Relaxed surfaces of O5Ba3Si (I4/mcm)

Miller indices refer to the conventional cell with roughly a = 7.3 Å, c = 11.2 Å. A slab's termination, or an adsorbate's site, needn't be the most stable one. Unless it was free, the lattice is the bulk crystal's, which may come from another functional.

A (001) slab with Ba2O2 beyond the crystal's formula (14 Ba, 22 O and 4 Si atoms), relaxed in r2SCAN+rVV10:
40
Lattice="7.2517 0 0 0 7.2517 0 0 0 29.0097" pbc="T T F"
O 0.845 4.471 7.955
O 6.101 2.475 8.692
Si 7.225 3.599 9.011
Ba 3.328 4.053 8.961
Ba 0.427 6.954 8.961
O 1.106 2.843 9.995
O 6.468 4.732 9.995
O 2.71 6.336 10.061
O 7.197 0.023 11.61
Ba 5.958 2.333 11.554
O 3.649 3.571 11.61
Ba 2.292 1.268 11.681
Ba 4.894 5.918 11.681
Ba 1.313 4.939 11.868
O 4.583 0.957 13.454
O 0.815 2.579 13.52
O 6.205 4.44 13.52
O 2.724 6.349 13.631
Si 3.696 0.071 14.513
Ba 7.183 0.069 14.505
Ba 3.695 3.557 14.505
Si 7.181 3.555 14.496
O 0.902 4.528 15.379
O 2.811 1.047 15.49
O 4.673 6.437 15.49
O 6.295 2.669 15.556
Ba 2.313 5.938 17.142
Ba 1.334 2.358 17.329
Ba 5.984 4.96 17.329
O 7.229 0.055 17.4
O 3.681 3.603 17.4
Ba 4.919 1.293 17.455
O 0.916 4.542 18.948
O 2.52 0.783 19.015
O 4.409 6.145 19.015
Si 3.652 0.026 19.999
Ba 3.199 3.924 20.048
Ba 0.298 6.825 20.048
O 4.777 1.151 20.318
O 2.781 6.407 21.055

A (001) slab with Ba12O12 beyond the crystal's formula (36 Ba, 52 O and 8 Si atoms), relaxed in r2SCAN+rVV10:
96
Lattice="10.2555 0 0 0 10.2555 0 0 0 32.6667" pbc="T T F"
Ba 0.144 0.733 8.246
Ba 10.112 5.861 8.246
O 8.876 2.449 9.134
O 1.38 7.577 9.134
O 2.213 1.625 9.193
O 8.043 6.752 9.193
Ba 4.304 2.48 10.527
Ba 7.683 4.484 10.489
Ba 5.952 7.608 10.527
Ba 2.573 9.612 10.489
O 10.153 0.05 10.691
O 5.078 5.122 10.668
O 0.103 5.177 10.691
O 5.177 10.25 10.668
Ba 7.658 0.82 10.799
Ba 2.597 5.948 10.799
Ba 0.638 2.674 10.939
Ba 9.617 7.802 10.939
O 2.638 1.22 12.53
O 6.327 2.59 12.521
O 2.665 3.849 12.518
O 7.618 6.348 12.53
O 3.929 7.717 12.521
O 7.59 8.977 12.518
O 8.941 2.639 12.582
O 1.315 7.767 12.582
Si 2.615 2.538 13.507
Si 7.62 2.602 13.534
Ba 5.154 5.097 13.459
Si 2.636 7.729 13.534
Si 7.641 7.666 13.507
Ba 5.102 10.225 13.459
Ba 0.075 0.022 13.571
Ba 10.181 5.15 13.571
O 1.245 2.547 14.423
O 9.01 7.674 14.423
O 7.657 1.266 14.487
O 7.627 3.891 14.547
O 2.598 6.394 14.487
O 2.629 9.018 14.547
O 3.869 2.541 14.551
O 6.386 7.668 14.551
O 0 0 16.333
O 5.128 0 16.333
Ba 5.826 2.564 16.333
Ba 9.554 2.564 16.333
Ba 2.617 4.425 16.292
O 0 5.128 16.333
O 5.128 5.128 16.333
Ba 0.702 7.692 16.333
Ba 4.43 7.692 16.333
Ba 7.638 9.553 16.292
Ba 2.617 0.703 16.375
Ba 7.638 5.831 16.375
O 7.627 1.237 18.12
O 3.869 2.587 18.116
O 2.629 6.365 18.12
O 6.386 7.715 18.116
O 1.245 2.581 18.243
O 7.657 3.862 18.18
O 9.01 7.709 18.243
O 2.598 8.99 18.18
Si 7.62 2.526 19.132
Ba 0.075 5.106 19.096
Si 2.636 7.654 19.132
Ba 10.181 10.234 19.096
Ba 5.154 0.031 19.208
Si 2.615 2.589 19.16
Ba 5.102 5.159 19.208
Si 7.641 7.717 19.16
O 2.665 1.279 20.148
O 6.327 2.538 20.145
O 8.941 2.488 20.085
O 2.638 3.908 20.137
O 7.59 6.406 20.148
O 1.315 7.616 20.085
O 3.929 7.666 20.145
O 7.618 9.036 20.137
Ba 0.638 2.454 21.727
Ba 9.617 7.582 21.727
Ba 7.658 4.308 21.868
Ba 2.597 9.435 21.868
O 5.078 0.006 21.999
O 5.177 5.133 21.999
O 10.153 5.078 21.976
O 0.103 10.206 21.976
Ba 4.304 2.648 22.14
Ba 5.952 7.776 22.14
Ba 7.683 0.644 22.178
Ba 2.573 5.772 22.178
O 8.876 2.679 23.533
O 2.213 3.503 23.474
O 1.38 7.807 23.533
O 8.043 8.631 23.474
Ba 0.144 4.395 24.42
Ba 10.112 9.523 24.42

A (001) slab with Ba10O10 beyond the crystal's formula (34 Ba, 50 O and 8 Si atoms), relaxed in r2SCAN+rVV10:
92
Lattice="10.2555 0 0 0 10.2555 0 0 0 32.6667" pbc="T T F"
Ba 9.981 9.202 8.227
O 1.427 7.838 9.272
O 7.955 8.349 9.28
O 8.468 2.544 9.397
Ba 7.636 4.542 10.419
Ba 7.602 0.551 10.539
Ba 0.387 2.584 10.487
Ba 5.805 7.749 10.508
O 4.959 5.094 10.588
Ba 2.397 5.885 10.62
O 0.002 10.251 10.552
O 4.971 0.067 10.758
Ba 2.494 9.52 10.844
O 10.179 5.083 10.944
Ba 4.447 2.598 10.974
Ba 9.556 7.582 11.11
O 6.484 2.652 12.428
O 2.334 1.304 12.478
O 2.506 3.908 12.533
O 7.387 6.428 12.489
O 3.913 7.642 12.489
O 9.122 2.475 12.602
O 7.533 9.039 12.613
O 1.317 7.734 12.676
Ba 10.181 0.126 13.534
Si 2.479 2.579 13.492
Si 7.747 2.575 13.475
Ba 5.107 5.225 13.477
Si 7.541 7.686 13.53
Ba 10.246 4.972 13.559
Si 2.677 7.689 13.568
Ba 5.158 10.187 13.553
O 3.877 2.489 14.35
O 8.932 7.603 14.398
O 7.651 1.271 14.478
O 7.76 3.884 14.468
O 2.748 9.015 14.527
O 1.26 2.599 14.589
O 2.69 6.395 14.566
O 6.312 7.696 14.611
Ba 5.834 2.577 16.21
Ba 0.687 7.673 16.216
O 0 0 16.333
O 5.128 0 16.333
Ba 2.597 0.698 16.324
Ba 2.592 4.432 16.347
O 0 5.128 16.333
O 5.128 5.128 16.333
Ba 7.664 5.824 16.32
Ba 7.658 9.558 16.342
Ba 9.569 2.582 16.45
Ba 4.421 7.678 16.456
O 7.507 1.24 18.139
O 3.943 2.559 18.056
O 7.566 3.861 18.101
O 8.995 7.656 18.077
O 2.495 6.372 18.199
O 2.604 8.984 18.189
O 1.323 2.653 18.268
O 6.379 7.767 18.316
Ba 5.097 0.069 19.114
Si 2.715 2.57 19.136
Si 7.579 2.566 19.099
Ba 0.009 5.284 19.108
Ba 0.075 10.129 19.133
Ba 5.149 5.031 19.19
Si 2.509 7.681 19.191
Si 7.776 7.676 19.175
O 8.938 2.521 19.991
O 2.722 1.217 20.053
O 7.75 6.347 20.134
O 1.134 7.781 20.064
O 6.342 2.613 20.178
O 2.869 3.828 20.178
O 3.772 7.604 20.238
O 7.922 8.951 20.188
Ba 0.699 2.673 21.557
O 0.076 5.172 21.723
Ba 5.809 7.658 21.693
Ba 7.762 0.735 21.823
O 5.285 10.189 21.909
Ba 7.858 4.37 22.046
O 10.254 0.005 22.115
O 5.297 5.162 22.078
Ba 2.653 9.704 22.127
Ba 4.451 2.507 22.159
Ba 2.62 5.713 22.248
Ba 9.869 7.672 22.18
O 1.787 7.711 23.27
O 2.301 1.906 23.386
O 8.829 2.418 23.394
Ba 0.275 1.054 24.439

A (001) slab with Ba14O14 beyond the crystal's formula (38 Ba, 54 O and 8 Si atoms), relaxed in r2SCAN+rVV10:
100
Lattice="7.2517 0 0 0 14.5035 0 0 0 32.6667" pbc="T T F"
Ba 3.899 11.872 7.91
Ba 0.108 0.373 8.286
Ba 3.537 3.379 8.335
O 5.049 1.356 8.907
O 2.499 13.563 8.941
O 1.215 2.627 9.031
O 6.191 11.943 9.023
O 3.074 6.155 9.244
O 3.387 10.598 9.897
Ba 2.161 8.328 10.38
Ba 1.37 4.911 10.577
Ba 5.772 9.715 10.572
Ba 1.233 12.162 10.576
O 7.078 7.421 10.669
Ba 4.979 13.395 10.697
Ba 2.459 1.199 10.779
O 3.773 3.602 10.837
O 0.049 0.029 10.879
Ba 6.089 2.35 10.93
Ba 4.925 6.002 10.873
O 4.322 8.343 12.402
O 0.891 9.966 12.445
O 2.564 6.403 12.525
O 6.151 11.7 12.48
O 1.106 2.765 12.612
O 6.48 4.627 12.613
O 2.808 13.453 12.558
O 4.609 0.889 12.672
Ba 0.018 7.322 13.446
Si 7.185 10.85 13.441
Si 3.52 7.359 13.453
Ba 3.603 3.614 13.554
Si 0.125 3.655 13.578
Ba 3.531 10.873 13.582
Si 3.658 14.417 13.582
Ba 0.065 14.478 13.586
O 4.546 6.443 14.354
O 0.841 11.826 14.414
O 2.666 0.813 14.532
O 6.412 2.689 14.494
O 2.648 8.244 14.521
O 6.321 9.897 14.465
O 1.01 4.534 14.633
O 4.564 13.509 14.596
Ba 4.961 1.29 16.317
O 3.626 3.626 16.333
Ba 5.923 4.972 16.257
Ba 2.29 5.962 16.35
O 7.243 7.271 16.314
Ba 4.936 8.565 16.28
Ba 1.268 9.585 16.335
O 3.626 10.878 16.333
Ba 5.984 12.17 16.332
Ba 1.329 2.28 16.41
Ba 2.316 13.19 16.386
O 0.009 14.485 16.352
O 6.242 2.717 18.034
O 4.586 6.439 18.135
O 2.687 8.246 18.07
O 4.603 13.511 18.146
O 0.84 4.563 18.173
O 0.931 11.858 18.202
O 2.705 0.808 18.313
O 6.41 9.93 18.253
Ba 3.648 3.638 19.112
Si 7.127 3.597 19.089
Si 3.593 7.338 19.085
Ba 7.187 7.277 19.081
Ba 3.72 10.883 19.085
Si 0.067 10.905 19.226
Si 3.732 14.396 19.213
Ba 7.234 14.433 19.22
O 2.642 6.363 19.995
O 4.688 0.848 20.141
O 0.771 2.625 20.054
O 6.145 4.487 20.054
O 4.444 8.302 20.109
O 1.101 10.056 20.187
O 6.36 11.789 20.221
O 2.93 13.412 20.264
Ba 1.163 4.902 21.737
Ba 2.326 1.249 21.793
O 3.479 3.65 21.829
O 7.203 7.223 21.788
Ba 4.793 6.053 21.888
Ba 2.273 8.361 21.97
O 0.174 14.335 21.997
Ba 5.882 2.341 22.09
Ba 6.018 9.593 22.091
Ba 1.48 12.041 22.095
Ba 5.09 13.428 22.286
O 3.865 11.157 22.77
O 4.178 1.096 23.423
O 6.036 4.625 23.635
O 1.061 9.813 23.644
O 4.752 8.192 23.725
O 2.203 5.896 23.759
Ba 3.715 3.872 24.332
Ba 7.144 6.878 24.381
Ba 3.353 9.883 24.756

A (001) slab (24 Ba, 40 O and 8 Si atoms), relaxed in r2SCAN+rVV10:
72
Lattice="10.2555 0 0 0 10.2555 0 0 0 27.0444" pbc="T T F"
O 0.163 5.394 7.801
O 4.964 5.394 7.801
Ba 2.564 4.193 8.068
Ba 7.692 5.413 8.062
Ba 0.606 7.634 8.128
Ba 4.522 7.634 8.128
O 2.564 6.328 9.64
O 6.391 7.54 9.64
O 8.992 7.54 9.64
O 2.564 8.906 9.55
O 1.23 2.632 9.861
O 3.897 2.632 9.861
O 7.692 3.911 9.913
O 7.692 1.159 9.956
Si 7.692 7.642 10.631
Si 2.564 7.669 10.63
Ba 5.231 0.276 10.758
Ba 10.152 0.276 10.758
Si 2.564 2.543 10.794
Si 7.692 2.533 10.785
Ba 5.143 4.91 10.762
Ba 10.241 4.91 10.762
O 1.248 7.679 11.594
O 3.879 7.679 11.594
O 7.692 8.957 11.608
O 7.692 6.36 11.665
O 2.564 1.219 11.755
O 6.38 2.569 11.803
O 9.003 2.569 11.803
O 2.564 3.837 11.824
Ba 5.846 7.675 13.378
Ba 9.537 7.675 13.378
O 0 0 13.522
O 5.128 0 13.522
O 0 5.128 13.522
O 5.128 5.128 13.522
Ba 2.564 5.84 13.493
Ba 2.564 9.54 13.455
Ba 7.692 0.716 13.589
Ba 7.692 4.416 13.552
Ba 0.718 2.58 13.666
Ba 4.409 2.58 13.666
O 7.692 6.418 15.22
O 1.252 7.686 15.241
O 3.876 7.686 15.241
O 7.692 9.037 15.289
O 2.564 1.299 15.437
O 2.564 3.895 15.379
O 6.376 2.576 15.45
O 9.007 2.576 15.45
Ba 0.015 5.345 16.282
Ba 5.113 5.345 16.282
Si 2.564 7.722 16.26
Si 7.692 7.713 16.251
Ba 0.104 9.979 16.286
Ba 5.024 9.979 16.286
Si 2.564 2.613 16.414
Si 7.692 2.586 16.415
O 2.564 6.345 17.132
O 2.564 9.097 17.088
O 6.358 7.624 17.184
O 9.025 7.624 17.184
O 1.263 2.716 17.404
O 3.865 2.716 17.404
O 7.692 3.927 17.404
O 7.692 1.349 17.494
Ba 5.734 2.621 18.916
Ba 9.65 2.621 18.916
Ba 2.564 4.843 18.982
Ba 7.692 6.063 18.977
O 5.291 4.862 19.243
O 10.092 4.862 19.243

A (001) slab with BaSiO3 beyond the crystal's formula (16 Ba, 28 O and 6 Si atoms), relaxed in r2SCAN+rVV10:
50
Lattice="7.2517 0 0 0 7.2517 0 0 0 32.6667" pbc="T T F"
Ba 2.293 5.919 8.203
O 0.955 4.581 9.636
O 2.363 0.575 9.745
O 4.201 5.989 9.745
O 6.256 2.63 10.026
Si 0.047 3.672 10.689
Si 3.449 7.075 10.731
Ba 7.07 0.119 10.8
Ba 3.745 3.444 10.8
O 4.446 0.821 11.559
O 1.057 2.829 11.707
O 6.455 4.683 11.707
O 2.64 6.265 11.894
O 7.195 0.05 13.472
Ba 2.294 1.297 13.52
Ba 5.962 2.337 13.482
O 3.676 3.569 13.472
Ba 1.292 4.917 13.547
Ba 4.923 5.92 13.52
O 4.568 0.943 15.314
O 0.879 2.646 15.362
O 6.272 4.505 15.362
O 2.707 6.333 15.383
Si 3.654 0.028 16.324
Ba 7.232 0.019 16.333
Ba 3.645 3.607 16.333
Si 7.223 3.598 16.343
O 2.747 0.98 17.305
O 0.919 4.545 17.284
O 4.606 6.372 17.305
O 6.309 2.683 17.353
Ba 1.332 2.329 19.147
Ba 5.955 4.958 19.147
Ba 2.334 5.96 19.119
O 7.202 0.057 19.195
Ba 4.915 1.289 19.185
O 3.682 3.576 19.195
O 0.986 4.612 20.773
O 2.569 0.797 20.96
O 4.423 6.195 20.96
O 6.431 2.805 21.108
Ba 7.132 0.182 21.867
Ba 3.808 3.506 21.867
Si 0.177 3.802 21.935
Si 3.579 7.205 21.978
O 4.622 0.996 22.641
O 1.263 3.051 22.921
O 6.677 4.889 22.921
O 2.671 6.297 23.031
Ba 1.333 4.959 24.463
